Relaxed surfaces of Fe2MgAlIr4 (P4mm)

Miller indices refer to the conventional cell with roughly a = 3.0 Å, c = 12.1 Å. A slab's termination, or an adsorbate's site, needn't be the most stable one. Unless it was free, the lattice is the bulk crystal's, which may come from another functional.

A (001) slab (2 Al, 4 Fe, 8 Ir and 2 Mg atoms), relaxed in r2SCAN with the first 8 atoms held:
16
Lattice="4.2471 0 0 0 4.2471 0 0 0 24.8472" pbc="T T F"
Al 0 0 10.212
Al 2.124 2.124 10.212
Ir 2.124 0 11.73
Ir 0 2.124 11.73
Fe 0 0 13.259
Fe 2.124 2.124 13.259
Ir 2.124 0 14.721
Ir 0 2.124 14.721
Mg 0 0 7.201
Mg 2.124 2.124 7.201
Ir 2.124 0 8.772
Ir 0 2.124 8.772
Fe 0 0 16.274
Fe 2.124 2.124 16.274
Ir 2.124 0 17.592
Ir 0 2.124 17.592

A (001) slab (2 Al, 4 Fe, 8 Ir and 2 Mg atoms), relaxed in r2SCAN with the first 8 atoms held:
16
Lattice="4.2471 0 0 0 4.2471 0 0 0 24.8379" pbc="T T F"
Ir 2.124 0 10.085
Ir 0 2.124 10.085
Fe 0 0 11.614
Fe 2.124 2.124 11.614
Ir 2.124 0 13.076
Ir 0 2.124 13.076
Fe 0 0 14.607
Fe 2.124 2.124 14.607
Ir 2.124 0 7.258
Ir 0 2.124 7.258
Al 0 0 8.545
Al 2.124 2.124 8.545
Ir 2.124 0 16.066
Ir 0 2.124 16.066
Mg 0 0 17.631
Mg 2.124 2.124 17.631

A (110) slab (6 Al, 12 Fe, 24 Ir and 6 Mg atoms), relaxed in r2SCAN:
48
Lattice="4.2471 0 0 0 12.1627 0 0 0 24.9378" pbc="T T F"
Mg 0 6.095 6.866
Fe 0 2.944 7.057
Al 0 9.276 7.065
Fe 0 12.161 7.101
Ir 2.124 7.874 7.185
Ir 2.124 1.487 7.348
Ir 2.124 4.32 7.268
Ir 2.124 10.735 7.333
Ir 0 4.459 9.19
Mg 2.124 6.121 9.208
Ir 0 7.746 9.227
Ir 0 1.493 9.252
Al 2.124 9.153 9.317
Ir 0 10.676 9.31
Fe 2.124 0.029 9.38
Fe 2.124 3.032 9.373
Fe 0 3.055 11.349
Mg 0 6.103 11.348
Fe 0 0.038 11.38
Ir 2.124 4.499 11.43
Ir 2.124 7.712 11.407
Al 0 9.12 11.381
Ir 2.124 1.52 11.48
Ir 2.124 10.65 11.454
Ir 0 1.52 13.458
Ir 0 4.499 13.508
Ir 0 7.712 13.531
Ir 0 10.65 13.484
Fe 2.124 0.038 13.558
Fe 2.124 3.055 13.589
Mg 2.124 6.103 13.59
Al 2.124 9.12 13.557
Fe 0 0.029 15.558
Fe 0 3.032 15.565
Al 0 9.153 15.621
Ir 2.124 10.676 15.627
Ir 2.124 1.493 15.686
Ir 2.124 4.459 15.748
Mg 0 6.121 15.73
Ir 2.124 7.746 15.711
Ir 0 1.486 17.59
Ir 0 10.735 17.605
Ir 0 4.32 17.67
Ir 0 7.874 17.753
Fe 2.124 12.161 17.837
Fe 2.124 2.944 17.881
Al 2.124 9.276 17.873
Mg 2.124 6.094 18.072

A (104) slab (10 Al, 20 Fe, 40 Ir and 10 Mg atoms), relaxed in r2SCAN with the first 16 atoms held:
80
Lattice="6.0063 0 0 0 17.0949 0 0 0 23.0352" pbc="T T F"
Ir 1.502 12.887 11.433
Ir 4.505 12.887 11.433
Al 0 2.292 11.522
Al 3.003 2.292 11.522
Ir 1.502 4.427 11.52
Ir 4.505 4.427 11.52
Fe 0 6.571 11.527
Fe 3.003 6.571 11.527
Ir 1.502 8.666 11.485
Ir 4.505 8.666 11.485
Fe 0 10.81 11.493
Fe 3.003 10.81 11.493
Mg 0 15.105 11.514
Mg 3.003 15.105 11.514
Ir 1.502 0.236 11.602
Ir 4.505 0.236 11.602
Mg 0 2.231 7.066
Mg 3.003 2.231 7.066
Al 0 6.545 7.191
Al 3.003 6.545 7.191
Fe 0 10.73 7.186
Fe 3.003 10.73 7.186
Fe 0 14.95 7.164
Fe 3.003 14.95 7.164
Ir 1.502 12.82 7.334
Ir 4.505 12.82 7.334
Ir 1.502 16.982 7.273
Ir 4.505 16.982 7.273
Ir 1.502 4.527 7.376
Ir 4.505 4.527 7.376
Ir 1.502 8.599 7.357
Ir 4.505 8.599 7.357
Ir 1.502 10.785 9.337
Ir 4.505 10.785 9.337
Ir 1.502 15.009 9.28
Ir 4.505 15.009 9.28
Mg 0 0.151 9.39
Mg 3.003 0.151 9.39
Ir 1.502 2.361 9.433
Ir 4.505 2.361 9.433
Al 0 4.418 9.375
Al 3.003 4.418 9.375
Ir 1.502 6.544 9.436
Ir 4.505 6.544 9.436
Fe 0 8.688 9.382
Fe 3.003 8.688 9.382
Fe 0 12.93 9.377
Fe 3.003 12.93 9.377
Al 0 0.168 13.648
Al 3.003 0.168 13.648
Fe 0 4.466 13.63
Fe 3.003 4.466 13.63
Ir 1.502 6.565 13.647
Ir 4.505 6.565 13.647
Fe 0 8.7 13.615
Fe 3.003 8.7 13.615
Ir 1.502 10.761 13.6
Ir 4.505 10.761 13.6
Ir 1.502 2.328 13.659
Ir 4.505 2.328 13.659
Mg 0 12.977 13.672
Mg 3.003 12.977 13.672
Ir 1.502 15.198 13.701
Ir 4.505 15.198 13.701
Ir 1.502 4.45 15.647
Ir 4.505 4.45 15.647
Ir 1.502 8.623 15.616
Ir 4.505 8.623 15.616
Ir 1.502 0.269 15.664
Ir 4.505 0.269 15.664
Fe 0 6.553 15.808
Fe 3.003 6.553 15.808
Ir 1.502 13.237 15.811
Ir 4.505 13.237 15.811
Fe 0 2.37 15.856
Fe 3.003 2.37 15.856
Al 0 15.256 15.855
Al 3.003 15.256 15.855
Mg 0 10.924 15.98
Mg 3.003 10.924 15.98

A (103) slab (10 Al, 20 Fe, 40 Ir and 10 Mg atoms, net moment 0.5 μB), relaxed in r2SCAN with the first 30 atoms held:
80
Lattice="6.0063 0 0 3.0032 15.1362 0 0 0 26.386" pbc="T T F"
Ir 1.502 5.331 11.174
Ir 4.505 5.331 11.174
Mg 3.003 3.116 11.401
Mg 6.006 3.116 11.401
Ir 1.502 0.908 11.634
Ir 4.505 0.908 11.634
Fe 3.003 13.996 11.986
Fe 6.006 13.996 11.986
Ir 4.505 11.872 12.282
Ir 7.508 11.872 12.282
Fe 3.003 9.804 12.619
Fe 6.006 9.804 12.619
Ir 4.505 7.681 12.915
Ir 7.508 7.681 12.915
Al 3.003 5.568 13.218
Al 6.006 5.568 13.218
Ir 1.502 3.544 13.587
Ir 4.505 3.544 13.587
Mg 3.003 1.328 13.815
Mg 6.006 1.328 13.815
Ir 4.505 14.256 14.048
Ir 7.508 14.256 14.048
Fe 3.003 12.209 14.4
Fe 6.006 12.209 14.4
Ir 4.505 10.085 14.695
Ir 7.508 10.085 14.695
Fe 3.003 8.017 15.032
Fe 6.006 8.017 15.032
Ir 1.502 5.894 15.328
Ir 4.505 5.894 15.328
Fe 6.006 2.105 7.353
Ir 1.638 0.212 7.666
Ir 4.369 0.212 7.666
Fe 6.006 13.191 7.716
Fe 3.003 13.353 7.74
Ir 4.459 11.213 8.204
Ir 7.554 11.213 8.204
Al 3.003 9.132 8.324
Al 6.006 9.199 8.335
Mg 6.006 4.897 8.808
Mg 3.003 4.951 8.76
Ir 1.471 7.207 8.806
Ir 4.535 7.207 8.806
Ir 1.553 2.7 9.199
Ir 4.454 2.7 9.199
Fe 6.006 0.643 9.589
Fe 3.003 0.682 9.672
Ir 4.517 13.649 9.856
Ir 7.495 13.649 9.856
Fe 3.003 11.594 10.225
Fe 6.006 11.576 10.189
Ir 4.501 9.48 10.552
Ir 7.512 9.48 10.552
Al 3.003 7.357 10.792
Al 6.006 7.365 10.819
Al 3.003 3.732 15.609
Al 6.006 3.742 15.63
Ir 1.502 1.69 15.968
Ir 4.504 1.69 15.968
Mg 3.003 14.61 16.227
Mg 6.006 14.628 16.274
Ir 4.507 12.409 16.506
Ir 7.505 12.409 16.506
Fe 6.006 10.34 16.661
Fe 3.003 10.358 16.842
Ir 4.533 8.224 17.139
Ir 7.479 8.224 17.139
Fe 3.003 6.216 17.502
Fe 6.006 6.173 17.505
Ir 1.535 4.099 17.605
Ir 4.471 4.099 17.605
Al 3.003 1.988 18.104
Al 6.006 2.099 18.084
Ir 1.419 0.039 18.336
Ir 4.588 0.039 18.336
Ir 4.721 10.559 18.72
Ir 7.291 10.559 18.72
Mg 3.003 12.769 18.81
Mg 6.006 13.048 18.842
Fe 3.003 8.773 19.046
